Relaxed crystal structures

NiTeO4 (Pnc2), relaxed in r2SCAN+U:
{"group": "Pnc2", "cell": {"a": 5.098, "b": 4.558, "c": 5.594}, "sites": [["Ni", "2a", 0, 0, 0.175], ["Te", "2b", 0.5, 0, 0.8696], ["O", "4c", 0.1923, 0.2833, 0.4059], ["O", "4c", 0.3378, 0.7578, 0.1332]]}

KNiO2 (Ima2), relaxed in r2SCAN+U:
{"group": "Ima2", "cell": {"a": 5.681, "b": 7.833, "c": 5.45}, "sites": [["K", "4b", 0.25, 0.6365, 0.05], ["Ni", "4b", 0.25, 0.1283, 0.0352], ["O", "4a", 0, 0, 0.9371], ["O", "4b", 0.25, 0.1688, 0.367]]}

NiOsO4 (I41md), relaxed in r2SCAN+U:
{"group": "I4_1md", "cell": {"a": 6.407, "c": 6.102}, "sites": [["Ni", "4a", 0, 0, 0], ["Os", "4a", 0, 0, 0.484], ["O", "8b", 0, 0.1996, 0.734], ["O", "8b", 0, 0.1955, 0.2603]]}

NiTeO4 (I41md), relaxed in PBE+U:
{"group": "I4_1md", "cell": {"a": 6.664, "c": 6.228}, "sites": [["Ni", "4a", 0, 0, 0], ["Te", "4a", 0, 0, 0.4723], ["O", "8b", 0, 0.1884, 0.7253], ["O", "8b", 0, 0.1952, 0.2539]]}
